Relaxed structures from a DFT study of a Ga dangling bond (backed by three N) near the interface of Si3N4 on GaN(1-100)

They can include metastable forms and reference structures, such as a clean host or a free molecule. Learned potentials proposed many of the starting structures, and made any amorphous part.

A reaction's end (Ga80H19N150Si50, net moment 1 μB), relaxed in r2SCAN under constraints:
299
Lattice="12.7344 0 0 0 10.3688 0 -0.7444 -0.0573 24.4299" pbc="T T T"
H 7.714 9.911 -0.001
Ga 4.686 2.421 0.453
Ga 10.944 2.44 0.53
Ga 7.788 2.59 0.454
N 4.558 4.466 0.534
N 1.425 9.605 0.621
Ga 1.467 2.527 0.666
N 1.292 4.573 0.704
N 7.693 4.604 0.705
N 10.845 9.688 0.697
N 10.828 4.457 0.757
Ga 1.277 7.685 0.916
Ga 4.555 7.748 0.936
Ga 10.836 7.724 0.937
N 4.738 9.689 0.861
Ga 7.715 7.713 0.968
N 7.771 9.651 0.984
N 9.341 1.948 1.545
Ga 12.541 10.333 1.523
N 3.097 1.928 1.603
N 12.544 1.919 1.56
N 6.255 1.989 1.581
Ga 2.953 5.132 1.581
Ga 3.033 10.338 1.642
Ga 9.357 0.011 1.741
Ga 6.104 5.124 1.691
Ga 9.278 5.135 1.746
Ga 12.443 5.141 1.701
Ga 6.223 0.054 1.8
N 2.914 7.083 1.756
N 6.105 7.061 1.842
N 9.283 7.073 1.882
N 12.415 7.099 1.854
Ga 12.523 2.54 3.439
Ga 3.025 2.559 3.448
Ga 9.341 2.555 3.446
N 2.971 4.512 3.445
N 12.528 9.717 3.425
Ga 6.183 2.57 3.457
N 6.129 4.508 3.515
N 12.492 4.49 3.519
N 2.978 9.697 3.476
N 9.307 4.494 3.554
Ga 2.938 7.734 3.571
Ga 6.13 7.75 3.623
Ga 12.479 7.76 3.624
N 6.169 9.711 3.591
N 9.358 9.713 3.557
Ga 9.312 7.751 3.651
N 1.402 1.931 4.37
N 4.594 1.93 4.412
N 7.763 1.931 4.413
N 10.938 1.925 4.394
Ga 1.373 5.139 4.407
Ga 4.536 5.154 4.433
Ga 1.378 10.347 4.383
Ga 4.554 10.348 4.443
Ga 10.965 10.346 4.426
Ga 10.911 5.141 4.465
Ga 7.717 5.153 4.465
N 1.354 7.097 4.484
N 4.524 7.106 4.496
N 7.713 7.103 4.531
N 10.903 7.096 4.536
Ga 7.765 10.353 4.474
Ga 1.389 2.558 6.236
N 1.377 9.7 6.229
Ga 4.575 2.57 6.262
Ga 7.752 2.566 6.27
Ga 10.937 2.553 6.259
N 1.383 4.51 6.256
N 4.554 4.52 6.273
N 7.724 4.512 6.294
N 10.914 4.502 6.298
Ga 1.365 7.741 6.304
Ga 7.723 7.748 6.344
Ga 10.908 7.738 6.346
Ga 4.542 7.752 6.319
N 4.546 9.708 6.271
N 7.755 9.702 6.287
N 10.954 9.696 6.265
Ga 6.151 -0.015 7.165
N -0.195 1.917 7.186
N 2.976 1.933 7.184
N 6.159 1.94 7.209
N 9.348 1.921 7.195
Ga -0.212 5.134 7.195
Ga 9.314 5.14 7.226
Ga 2.967 5.154 7.204
Ga 6.138 5.159 7.223
N 2.952 7.107 7.221
N 6.127 7.112 7.244
N 9.308 7.093 7.246
N 12.512 7.089 7.219
Ga -0.191 10.332 7.189
Ga 2.952 10.347 7.177
Ga 9.357 10.336 7.175
Ga -0.189 2.533 9.048
Ga 2.985 2.583 9.031
Ga 9.348 2.55 9.05
N -0.207 4.484 9.031
Ga -0.24 7.723 9.042
Ga 2.955 7.755 9.043
N -0.179 9.679 9.024
N 2.963 9.711 9.009
N 6.154 9.723 8.975
N 9.348 9.678 8.984
Ga 6.165 2.591 9.066
N 2.987 4.53 9.05
N 6.146 4.534 9.06
N 9.295 4.498 9.064
Ga 9.287 7.724 9.077
Ga 6.133 7.769 9.073
Ga 4.569 0.033 9.869
Ga 7.758 -0.019 9.872
Ga 10.914 5.092 9.946
N 10.894 7.045 9.935
N 1.355 7.09 9.941
Ga 10.939 10.287 9.909
N 1.421 1.907 9.988
N 7.763 1.943 9.996
N 10.951 1.872 9.967
N 4.557 1.991 10.007
Ga 1.381 5.131 9.959
Ga 4.578 5.174 10.014
Ga 7.71 5.154 10.041
N 4.535 7.126 9.98
N 7.694 7.104 10.033
Ga 1.4 10.322 9.99
N 7.761 9.684 11.639
N 4.619 9.779 11.641
N 10.903 4.397 11.749
Ga 1.301 7.735 11.744
N 10.952 9.582 11.69
Ga 1.463 2.523 11.832
Ga 10.978 2.454 11.824
N 1.411 4.467 11.78
Ga 10.835 7.641 11.758
Ga 4.49 7.821 11.78
Ga 7.801 2.595 11.858
Ga 4.568 2.673 11.871
N 7.659 4.546 11.902
N 4.61 4.62 11.882
Ga 7.649 7.76 11.888
N 1.437 9.692 11.851
Ga 6.23 0.05 12.544
N 6.176 1.97 12.649
N -0.295 6.957 12.622
Ga 9.363 10.143 12.62
N -0.092 1.852 12.748
Ga -0.232 4.958 12.701
N 2.857 7.104 12.703
N 9.386 1.734 12.788
Ga 9.334 4.959 12.781
Ga 2.944 5.169 12.763
N 9.266 6.94 12.753
Ga -0.222 10.246 12.75
Ga 3.142 10.337 12.763
N 6.003 7.371 12.934
N 3.037 1.93 12.976
Ga 6.123 5.301 13.042
H 6.168 2.148 13.656
N 3.844 9.175 14.144
H 11.963 9.902 14.144
Si 2.672 7.99 14.227
N 8.971 9.195 14.209
N -0.301 4.051 14.345
Si -0.289 7.407 14.289
N 9.296 3.889 14.366
N 3.165 4.35 14.415
Si 9.272 7.534 14.431
Si 5.457 8.561 14.359
N 6.378 9.974 14.372
Si 9.584 2.2 14.508
Si -0.103 2.389 14.456
Si 2.913 2.663 14.648
N 1.054 8.454 14.607
N 10.879 7.461 14.937
N 6.02 5.001 14.99
N 11.168 1.806 15.129
Si 7.885 10.044 15.188
N 1.402 2.146 15.394
N 0.298 6.287 15.421
H 11.168 0.868 15.538
Si 4.476 4.425 15.522
N 8.423 6.326 15.49
N 8.586 1.235 15.626
N 2.878 7.158 15.689
N 4.275 2.654 15.803
Si -0.355 4.825 15.849
N 5.576 7.58 15.755
H 11.111 9.635 15.795
Si 9.182 4.687 15.852
H 10.934 7.24 15.924
Si 6.763 6.312 16.034
Si 1.275 7.451 16.093
H 7.33 3.519 16.447
N 10.78 4.856 16.513
N 7.699 9.05 16.551
Si 4.195 7.119 16.692
H 6.722 8.808 16.692
N 2.228 0.109 16.899
N 8.254 3.566 16.879
N 4.262 5.374 16.985
Si 1.617 1.757 17.14
H 1.59 4.869 17.114
N 0.648 4.506 17.235
Si 8.653 1.889 17.297
Si 4.426 2.24 17.468
N 0.794 8.022 17.57
H 9.911 9.777 17.605
N 6.612 6.258 17.896
Si 1.043 9.721 17.861
N 4.787 0.598 18.026
Si 8.535 9.47 17.958
N 12.055 9.95 17.973
N 2.851 2.52 18.14
Si 10.861 5.346 18.124
N 3.846 8.098 18.082
Si 3.434 9.842 18.101
N 5.625 3.29 18.233
Si 5.372 5.091 18.248
N 7.74 0.672 18.309
N 0.236 2.007 18.273
N 10.102 2.121 18.282
N 10.902 7.041 18.304
Si 12.086 8.209 18.479
Si 11.502 1.053 18.717
Si 0.373 3.708 18.727
H 2.326 6.205 18.864
Si 6.211 0.276 19.029
N 9.331 5.135 18.977
N 8.459 8.078 18.969
N 11.579 4.23 19.244
N 2.095 9.847 19.244
Si 6.858 7.508 19.279
Si 9.965 3.525 19.415
Si 9.537 6.843 19.393
Si 3.42 7 19.415
N 6.042 9.006 19.413
N 4.758 5.848 19.707
Si 5.802 2.773 19.903
Si 2.763 2.887 19.862
N 1.573 4.172 19.917
H 7.515 4.356 19.892
N -0.142 8.353 20.089
H 5.331 8.934 20.138
N 11.042 0.451 20.369
N 6.018 1.176 20.509
N 4.319 3.266 20.502
Si 1.488 8.928 20.524
N 6.966 3.841 20.584
N 2.828 7.834 20.819
N 9.457 2.834 20.938
N 2.118 1.815 21.007
H 12.072 3.361 20.965
N 9.98 6.888 21.012
N 6.88 7.217 21.005
Si 4.778 4.798 21.115
H 10.694 6.183 21.217
Si 11.873 9.5 21.173
H 7.026 6.26 21.291
H 2.776 1.144 21.38
N -0.632 2.53 21.545
Si 1.747 4.981 21.468
Si 10.622 1.707 21.559
N 0.695 9.784 21.809
Si 8.028 3.235 21.879
N 3.348 5.208 21.882
Si 0.958 2.32 22.155
Si 5.888 1.011 22.297
N 1.157 6.392 22.36
Si 9.784 7.825 22.393
Si 6.935 8.264 22.443
H 11.559 3.895 22.483
Si 2.62 7.451 22.509
N 10.983 9.054 22.542
N 8.513 9.031 22.643
N 1.209 3.919 22.666
N 5.579 4.844 22.689
N 5.739 9.585 22.669
N 7.121 2.103 22.907
N 8.446 4.605 22.86
N 11.447 4.843 22.865
N 2.686 9.182 23.114
N 10.142 1.32 23.2
N 4.43 1.256 23.305
Si 0.326 5.197 23.432
Si 4.072 5.288 23.436
Si 9.834 10.02 23.39
Si 1.212 10.078 23.387
Si 6.99 5.332 23.529
Si 4.184 9.922 23.535
N 1.018 1.387 23.567
Si 9.949 5.156 23.585
N 9.891 6.819 23.739
N 3.744 6.921 23.685
N 6.893 7.03 23.652
H 0.013 6.801 24.097

A reaction's end (Ga80H19N150Si50, net moment 1 μB), relaxed in r2SCAN:
299
Lattice="12.7344 0 0 0 10.3688 0 -0.7444 -0.0573 24.4299" pbc="T T T"
Ga 4.69 2.424 0.445
Ga 7.793 2.592 0.445
Ga 10.948 2.443 0.525
N 4.563 4.468 0.524
N 1.43 9.609 0.614
Ga 1.471 2.531 0.659
N 10.833 4.459 0.748
N 1.296 4.576 0.695
N 7.697 4.607 0.695
N 10.849 9.691 0.69
Ga 1.281 7.688 0.907
Ga 10.841 7.727 0.93
Ga 4.562 7.751 0.928
N 4.744 9.692 0.852
Ga 7.72 7.715 0.959
N 7.777 9.654 0.975
N 9.345 1.95 1.537
Ga 12.546 10.336 1.517
N 3.102 1.93 1.594
N 12.549 1.921 1.553
N 6.261 1.991 1.571
Ga 2.957 5.134 1.572
Ga 3.039 10.34 1.635
Ga 9.362 0.013 1.734
Ga 6.11 5.126 1.682
Ga 9.283 5.136 1.737
Ga 12.447 5.143 1.693
N 2.919 7.086 1.745
Ga 6.23 0.056 1.791
N 6.111 7.062 1.832
N 12.42 7.101 1.845
N 9.287 7.075 1.873
Ga 12.528 2.54 3.431
Ga 3.031 2.559 3.44
Ga 6.191 2.57 3.447
Ga 9.347 2.555 3.439
N 2.977 4.512 3.434
N 12.534 9.717 3.416
N 6.136 4.508 3.504
N 9.312 4.494 3.544
N 12.497 4.49 3.51
N 2.985 9.697 3.467
N 9.364 9.712 3.548
Ga 2.944 7.734 3.561
Ga 6.138 7.75 3.613
Ga 9.318 7.751 3.642
Ga 12.485 7.76 3.615
N 6.179 9.712 3.581
N 1.408 1.93 4.36
N 4.601 1.929 4.4
N 7.77 1.93 4.404
N 10.944 1.924 4.386
Ga 1.378 5.138 4.397
Ga 4.543 5.153 4.421
Ga 1.384 10.346 4.374
Ga 4.562 10.348 4.432
Ga 10.971 10.345 4.419
Ga 10.917 5.14 4.456
Ga 7.724 5.152 4.456
N 1.36 7.096 4.472
N 4.531 7.105 4.481
N 7.72 7.102 4.521
N 10.909 7.095 4.526
Ga 7.774 10.352 4.467
Ga 1.395 2.555 6.226
Ga 4.584 2.568 6.25
N 1.389 4.507 6.244
N 1.384 9.698 6.219
Ga 10.944 2.549 6.251
Ga 7.761 2.563 6.262
N 4.561 4.518 6.259
N 7.732 4.509 6.284
N 10.92 4.498 6.288
Ga 1.372 7.739 6.293
Ga 7.73 7.746 6.334
Ga 10.915 7.735 6.336
Ga 4.549 7.75 6.304
N 4.558 9.705 6.256
N 7.767 9.7 6.28
N 10.962 9.693 6.257
Ga 6.161 -0.017 7.154
N -0.188 1.912 7.177
N 2.985 1.93 7.169
N 6.167 1.936 7.198
N 9.356 1.917 7.187
Ga -0.206 5.129 7.184
Ga 9.321 5.136 7.217
Ga 2.975 5.15 7.19
Ga 6.145 5.156 7.21
N -0.216 7.085 7.205
N 2.961 7.103 7.204
N 6.132 7.109 7.229
N 9.315 7.089 7.236
Ga -0.185 10.327 7.183
Ga 2.963 10.345 7.16
Ga 9.369 10.332 7.173
Ga -0.181 2.526 9.039
Ga 9.358 2.542 9.043
Ga 2.994 2.578 9.017
N -0.201 4.476 9.018
N 2.996 4.525 9.034
N 6.152 4.529 9.047
Ga -0.233 7.716 9.028
Ga 2.964 7.752 9.024
N -0.17 9.671 9.019
N 2.979 9.707 8.986
N 6.168 9.719 8.963
N 9.366 9.673 8.986
Ga 6.174 2.587 9.054
N 9.302 4.49 9.053
Ga 9.295 7.719 9.066
Ga 6.137 7.765 9.056
Ga 4.581 0.029 9.852
Ga 1.39 5.122 9.942
Ga 10.92 5.083 9.936
N 10.9 7.037 9.922
N 1.367 7.08 9.915
Ga 7.772 10.344 9.864
Ga 10.958 10.275 9.927
N 1.432 1.901 9.972
N 7.771 1.937 9.985
N 10.961 1.86 9.962
N 4.565 1.987 9.995
Ga 7.716 5.147 10.028
Ga 4.584 5.171 10.001
N 4.54 7.122 9.966
N 7.696 7.098 10.012
Ga 1.416 10.317 9.972
N 7.774 9.677 11.631
N 4.641 9.774 11.622
N 10.906 4.379 11.736
Ga 10.841 7.626 11.746
Ga 1.314 7.731 11.71
N 10.973 9.566 11.726
Ga 10.99 2.433 11.819
Ga 1.473 2.511 11.817
Ga 7.807 2.588 11.846
N 1.423 4.456 11.761
Ga 4.492 7.819 11.765
N 1.48 9.682 11.814
Ga 4.576 2.673 11.858
N 7.659 4.538 11.888
N 4.614 4.62 11.87
Ga 7.644 7.754 11.861
Ga 6.242 0.047 12.53
N 6.181 1.966 12.638
N -0.275 6.927 12.579
Ga 9.371 10.132 12.622
Ga 3.16 -0.027 12.728
N -0.077 1.84 12.745
Ga -0.223 4.938 12.676
Ga 2.946 5.169 12.75
N 9.25 6.928 12.716
N 2.856 7.105 12.696
N 9.387 1.724 12.778
Ga 9.337 4.946 12.762
Ga -0.164 10.193 12.829
N 6.002 7.369 12.92
N 3.047 1.93 12.964
Ga 6.125 5.298 13.03
H 6.173 2.145 13.645
N 3.84 9.188 14.124
Si -0.294 7.381 14.239
Si 2.654 8.015 14.202
N 8.984 9.177 14.216
N -0.289 4.055 14.334
Si 5.451 8.563 14.342
Si -0.089 2.392 14.442
N 9.297 3.884 14.354
N 3.162 4.353 14.403
Si 9.254 7.502 14.392
N 6.386 9.967 14.357
Si 9.587 2.195 14.493
Si 2.917 2.663 14.635
N 1.009 8.491 14.575
N 10.864 7.351 14.852
N 6.014 5.003 14.981
N 11.178 1.801 15.095
Si 7.888 10.034 15.181
N 1.409 2.151 15.389
N 0.309 6.3 15.402
H 10.96 9.572 15.419
H 11.179 0.894 15.544
Si 4.47 4.43 15.51
N 8.41 6.32 15.474
N 8.6 1.224 15.619
N 2.851 7.206 15.677
N 5.561 7.582 15.738
N 4.276 2.658 15.793
Si 9.182 4.686 15.839
Si -0.35 4.837 15.833
H 10.925 7.22 15.855
Si 6.752 6.315 16.021
H 11.377 9.684 16.026
Si 1.247 7.487 16.081
H 7.331 3.518 16.444
N 10.783 4.859 16.502
N 7.688 9.049 16.549
Si 4.175 7.132 16.673
H 6.709 8.819 16.692
N 2.22 0.114 16.9
N 8.258 3.562 16.869
N 4.246 5.387 16.968
Si 1.617 1.765 17.134
H 1.59 4.884 17.104
N 0.648 4.522 17.225
Si 8.658 1.887 17.29
Si 4.426 2.246 17.458
N 0.781 8.039 17.566
H 9.908 9.776 17.613
N 6.604 6.263 17.882
Si 1.043 9.734 17.878
N 4.787 0.604 18.015
Si 8.53 9.47 17.953
N 12.061 9.962 18.004
N 2.852 2.527 18.131
Si 10.861 5.354 18.112
N 3.84 8.105 18.071
Si 3.434 9.848 18.096
N 5.62 3.301 18.22
Si 5.36 5.101 18.232
N 7.741 0.675 18.301
N 0.237 2.019 18.268
N 10.105 2.125 18.279
N 10.901 7.05 18.298
Si 12.083 8.216 18.491
Si 11.505 1.066 18.729
Si 0.374 3.722 18.717
H 2.318 6.218 18.858
Si 6.21 0.281 19.02
N 9.33 5.141 18.965
N 8.454 8.079 18.962
N 11.579 4.241 19.235
N 2.102 9.853 19.248
Si 6.851 7.51 19.269
Si 9.966 3.533 19.408
Si 9.534 6.847 19.387
Si 3.417 7.008 19.406
N 6.037 9.011 19.403
N 4.754 5.856 19.694
Si 5.803 2.781 19.891
Si 2.764 2.895 19.853
N 1.575 4.182 19.909
H 7.516 4.363 19.879
N -0.138 8.35 20.097
H 5.331 8.94 20.132
N 11.041 0.457 20.375
N 6.017 1.184 20.498
N 4.321 3.274 20.491
Si 1.492 8.932 20.528
N 6.968 3.847 20.572
N 2.833 7.838 20.815
N 9.46 2.841 20.931
N 2.118 1.823 20.998
H 12.074 3.37 20.961
N 9.979 6.893 21.005
N 6.876 7.221 20.996
Si 4.779 4.805 21.105
H 10.695 6.189 21.208
Si 11.876 9.504 21.174
H 7.026 6.264 21.282
H 2.776 1.151 21.369
N -0.63 2.537 21.537
Si 1.749 4.988 21.461
Si 10.623 1.715 21.559
N 0.698 9.793 21.806
Si 8.029 3.242 21.869
N 3.351 5.213 21.875
Si 0.96 2.326 22.148
Si 5.89 1.017 22.287
N 1.162 6.399 22.355
Si 9.786 7.829 22.387
Si 6.937 8.268 22.434
H 11.562 3.902 22.476
Si 2.626 7.454 22.504
N 10.986 9.056 22.541
N 8.516 9.036 22.635
N 1.212 3.925 22.657
N 5.583 4.848 22.679
N 5.742 9.59 22.658
N 8.449 4.611 22.85
N 7.123 2.108 22.896
N 11.451 4.85 22.856
N 2.69 9.186 23.107
N 10.145 1.325 23.197
N 4.432 1.26 23.295
Si 0.329 5.204 23.425
Si 4.077 5.291 23.427
Si 9.836 10.023 23.385
Si 1.217 10.084 23.384
Si 6.994 5.336 23.519
Si 4.188 9.926 23.526
N 1.022 1.394 23.56
Si 9.952 5.16 23.577
N 6.896 7.034 23.642
N 9.892 6.822 23.732
N 3.752 6.925 23.677
H 0.011 6.803 24.09
H 6.978 9.858 24.42

A reaction's end (Ga80H19N150Si50, net moment 1 μB), relaxed in r2SCAN:
299
Lattice="12.7344 0 0 0 10.3688 0 -0.7444 -0.0573 24.4299" pbc="T T T"
Ga 4.687 2.422 0.445
Ga 7.789 2.591 0.447
Ga 10.945 2.443 0.521
N 4.559 4.467 0.526
N 1.426 9.606 0.61
Ga 1.468 2.529 0.657
N 10.83 4.46 0.749
N 1.293 4.574 0.695
N 7.694 4.606 0.698
N 10.845 9.691 0.686
Ga 1.277 7.687 0.908
Ga 4.555 7.749 0.927
Ga 10.836 7.727 0.928
N 4.738 9.69 0.851
Ga 7.714 7.715 0.96
N 7.77 9.653 0.975
N 9.342 1.95 1.536
Ga 12.541 10.335 1.514
N 3.098 1.93 1.595
N 12.544 1.92 1.551
N 6.255 1.99 1.573
Ga 2.953 5.133 1.574
Ga 3.033 10.339 1.633
Ga 9.357 0.013 1.731
Ga 6.105 5.125 1.684
Ga 9.279 5.136 1.739
Ga 12.444 5.143 1.693
N 2.914 7.085 1.747
Ga 6.222 0.055 1.792
N 6.104 7.062 1.834
N 12.415 7.101 1.845
N 9.283 7.075 1.874
Ga 12.521 2.541 3.43
Ga 3.023 2.56 3.441
Ga 6.181 2.571 3.45
Ga 9.338 2.556 3.439
N 2.97 4.513 3.437
N 12.525 9.719 3.415
N 6.127 4.509 3.507
N 9.304 4.495 3.546
N 12.49 4.492 3.511
N 2.977 9.698 3.466
N 9.352 9.714 3.547
Ga 2.937 7.735 3.564
Ga 6.128 7.751 3.616
Ga 9.309 7.752 3.643
Ga 12.477 7.761 3.616
N 6.166 9.713 3.582
N 1.399 1.932 4.361
N 4.592 1.931 4.405
N 7.76 1.933 4.405
N 10.935 1.926 4.385
Ga 1.371 5.14 4.4
Ga 4.534 5.155 4.427
Ga 1.376 10.348 4.373
Ga 4.552 10.349 4.436
Ga 10.96 10.347 4.415
Ga 10.909 5.143 4.457
Ga 7.715 5.154 4.459
N 1.352 7.098 4.475
N 4.522 7.107 4.489
N 7.71 7.104 4.524
N 10.9 7.097 4.527
Ga 7.76 10.354 4.468
Ga 1.385 2.559 6.227
N 1.38 4.511 6.248
N 1.373 9.701 6.217
Ga 4.572 2.571 6.255
Ga 7.746 2.567 6.264
Ga 10.932 2.554 6.25
N 4.551 4.521 6.266
N 7.72 4.514 6.287
N 10.909 4.503 6.29
Ga 1.362 7.742 6.297
Ga 7.717 7.75 6.339
Ga 10.903 7.739 6.337
Ga 4.538 7.753 6.313
N 4.542 9.708 6.261
N 7.744 9.704 6.281
N 10.944 9.697 6.252
Ga 6.14 -0.014 7.167
N -0.2 1.917 7.175
N 2.972 1.934 7.176
N 6.154 1.941 7.204
N 9.343 1.923 7.186
Ga -0.216 5.134 7.186
Ga 9.31 5.141 7.219
Ga 2.964 5.154 7.198
Ga 6.135 5.161 7.218
N 2.948 7.107 7.215
N 6.123 7.115 7.242
N 9.304 7.094 7.239
N 12.507 7.089 7.208
Ga -0.2 10.332 7.171
Ga 2.948 10.347 7.167
Ga 9.347 10.338 7.164
Ga -0.194 2.533 9.037
Ga 2.98 2.581 9.025
Ga 9.34 2.552 9.041
N -0.213 4.483 9.021
N 2.985 4.53 9.044
Ga -0.246 7.724 9.031
Ga 2.95 7.755 9.038
N -0.195 9.679 9.001
N 2.955 9.709 8.994
N 6.133 9.726 8.98
N 9.33 9.68 8.973
Ga 6.157 2.592 9.061
N 6.143 4.536 9.056
N 9.291 4.5 9.057
Ga 9.281 7.726 9.07
Ga 6.126 7.771 9.073
Ga 4.546 0.031 9.887
Ga 7.743 -0.018 9.868
Ga 1.375 5.126 9.948
Ga 10.91 5.094 9.939
N 10.889 7.046 9.929
N 1.347 7.081 9.928
Ga 10.925 10.291 9.887
N 1.414 1.906 9.978
N 7.757 1.945 9.99
N 10.945 1.877 9.957
N 4.551 1.991 10.002
Ga 4.575 5.179 10.01
Ga 7.708 5.155 10.036
N 4.529 7.132 9.983
N 7.691 7.106 10.031
Ga 1.388 10.318 9.963
N 7.732 9.687 11.635
N 10.905 4.403 11.744
Ga 1.292 7.726 11.728
Ga 10.829 7.651 11.749
N 10.923 9.592 11.664
N 4.559 9.797 11.67
Ga 1.456 2.52 11.824
Ga 10.973 2.459 11.814
N 1.401 4.466 11.774
Ga 4.48 7.84 11.784
N 1.4 9.668 11.796
Ga 7.795 2.595 11.852
Ga 4.562 2.667 11.865
N 7.663 4.548 11.898
N 4.614 4.615 11.873
Ga 7.65 7.761 11.888
Ga 6.192 0.05 12.546
N 6.171 1.972 12.646
N -0.305 6.978 12.634
Ga 9.341 10.15 12.6
N -0.1 1.844 12.743
Ga -0.235 4.972 12.701
Ga 2.946 5.152 12.748
N 2.848 7.083 12.689
Ga -0.238 10.243 12.709
N 9.381 1.738 12.778
Ga 9.336 4.963 12.779
N 9.275 6.946 12.764
Ga 3.049 10.336 12.848
N 6.007 7.364 12.928
N 3.033 1.953 12.971
Ga 6.126 5.297 13.033
H 6.162 2.155 13.652
H 11.951 9.78 14.072
Si 2.714 7.926 14.224
N 3.873 9.115 14.152
N 8.973 9.211 14.197
N -0.297 4.047 14.34
Si -0.304 7.461 14.294
H 1.589 10.141 14.26
N 9.316 3.885 14.362
N 3.175 4.361 14.415
Si 9.284 7.555 14.441
Si 5.483 8.537 14.356
N 6.376 9.969 14.371
Si 9.588 2.192 14.498
Si -0.097 2.384 14.451
Si 2.916 2.676 14.641
N 1.101 8.458 14.621
N 6.037 4.991 14.985
N 10.884 7.534 14.978
N 11.176 1.766 15.109
Si 7.884 10.05 15.178
N 1.406 2.172 15.401
N 0.298 6.31 15.394
H 11.179 0.849 15.54
Si 4.491 4.422 15.518
N 8.44 6.326 15.489
N 8.587 1.239 15.62
N 2.887 7.106 15.695
N 4.281 2.653 15.796
Si 9.198 4.688 15.845
Si -0.342 4.839 15.834
N 5.598 7.563 15.758
Si 6.782 6.297 16.034
H 10.942 7.275 15.956
Si 1.295 7.432 16.107
H 7.344 3.523 16.431
N 10.796 4.863 16.503
N 7.708 9.051 16.54
Si 4.214 7.106 16.691
H 6.736 8.794 16.681
N 2.236 0.113 16.886
N 8.263 3.571 16.872
N 4.285 5.363 16.985
Si 1.628 1.763 17.135
H 1.611 4.864 17.099
N 0.659 4.53 17.225
Si 8.657 1.893 17.29
Si 4.436 2.24 17.461
N 0.805 8.025 17.567
H 9.92 9.777 17.576
Si 1.05 9.727 17.848
N 6.63 6.251 17.9
Si 8.546 9.473 17.944
N 12.057 9.956 17.931
N 4.795 0.597 18.017
N 2.861 2.522 18.134
Si 10.872 5.351 18.114
N 3.851 8.096 18.07
Si 3.443 9.842 18.09
N 5.637 3.283 18.23
N 7.751 0.672 18.301
N 0.245 2.014 18.26
N 10.111 2.126 18.268
Si 5.389 5.085 18.25
N 10.912 7.046 18.293
Si 12.088 8.22 18.463
Si 11.51 1.057 18.697
Si 0.383 3.717 18.714
H 2.335 6.202 18.852
Si 6.221 0.274 19.02
N 9.343 5.14 18.965
N 8.472 8.084 18.96
N 11.589 4.234 19.232
N 2.101 9.852 19.231
Si 6.872 7.509 19.272
Si 9.974 3.529 19.404
Si 9.547 6.847 19.384
Si 3.426 6.998 19.407
N 6.05 9.004 19.4
N 4.764 5.847 19.702
Si 5.809 2.77 19.899
Si 2.771 2.888 19.856
N 1.581 4.175 19.908
H 7.521 4.355 19.885
N -0.139 8.367 20.071
H 5.336 8.93 20.122
N 11.049 0.455 20.35
N 6.026 1.173 20.502
N 4.327 3.264 20.497
Si 1.492 8.933 20.512
N 6.971 3.841 20.578
N 2.83 7.835 20.808
N 9.463 2.838 20.925
N 2.123 1.817 21
H 12.079 3.362 20.954
N 9.988 6.89 21.003
N 6.891 7.217 20.997
Si 4.782 4.798 21.11
H 10.7 6.183 21.21
Si 11.877 9.506 21.16
H 7.036 6.26 21.283
H 2.784 1.151 21.378
Si 10.627 1.709 21.546
N -0.627 2.531 21.534
Si 1.75 4.983 21.46
N 0.699 9.786 21.798
Si 8.034 3.236 21.872
N 3.352 5.207 21.875
Si 0.961 2.322 22.147
Si 5.893 1.01 22.29
N 1.16 6.395 22.35
Si 9.789 7.828 22.382
Si 6.94 8.264 22.435
H 11.561 3.897 22.472
Si 2.622 7.454 22.499
N 10.986 9.059 22.529
N 8.517 9.033 22.633
N 1.211 3.921 22.657
N 5.582 4.845 22.684
N 5.742 9.584 22.661
N 7.125 2.103 22.899
N 8.449 4.607 22.852
N 11.45 4.844 22.855
N 2.688 9.184 23.102
N 10.146 1.323 23.186
N 4.434 1.256 23.296
Si 0.328 5.2 23.423
Si 4.074 5.29 23.428
Si 9.836 10.023 23.379
Si 1.214 10.079 23.378
Si 6.993 5.333 23.522
Si 4.187 9.922 23.526
N 1.02 1.389 23.558
Si 9.952 5.158 23.577
N 6.896 7.031 23.644
N 9.896 6.822 23.729
N 3.746 6.924 23.676
H 0.015 6.801 24.089
H 6.969 9.856 24.42
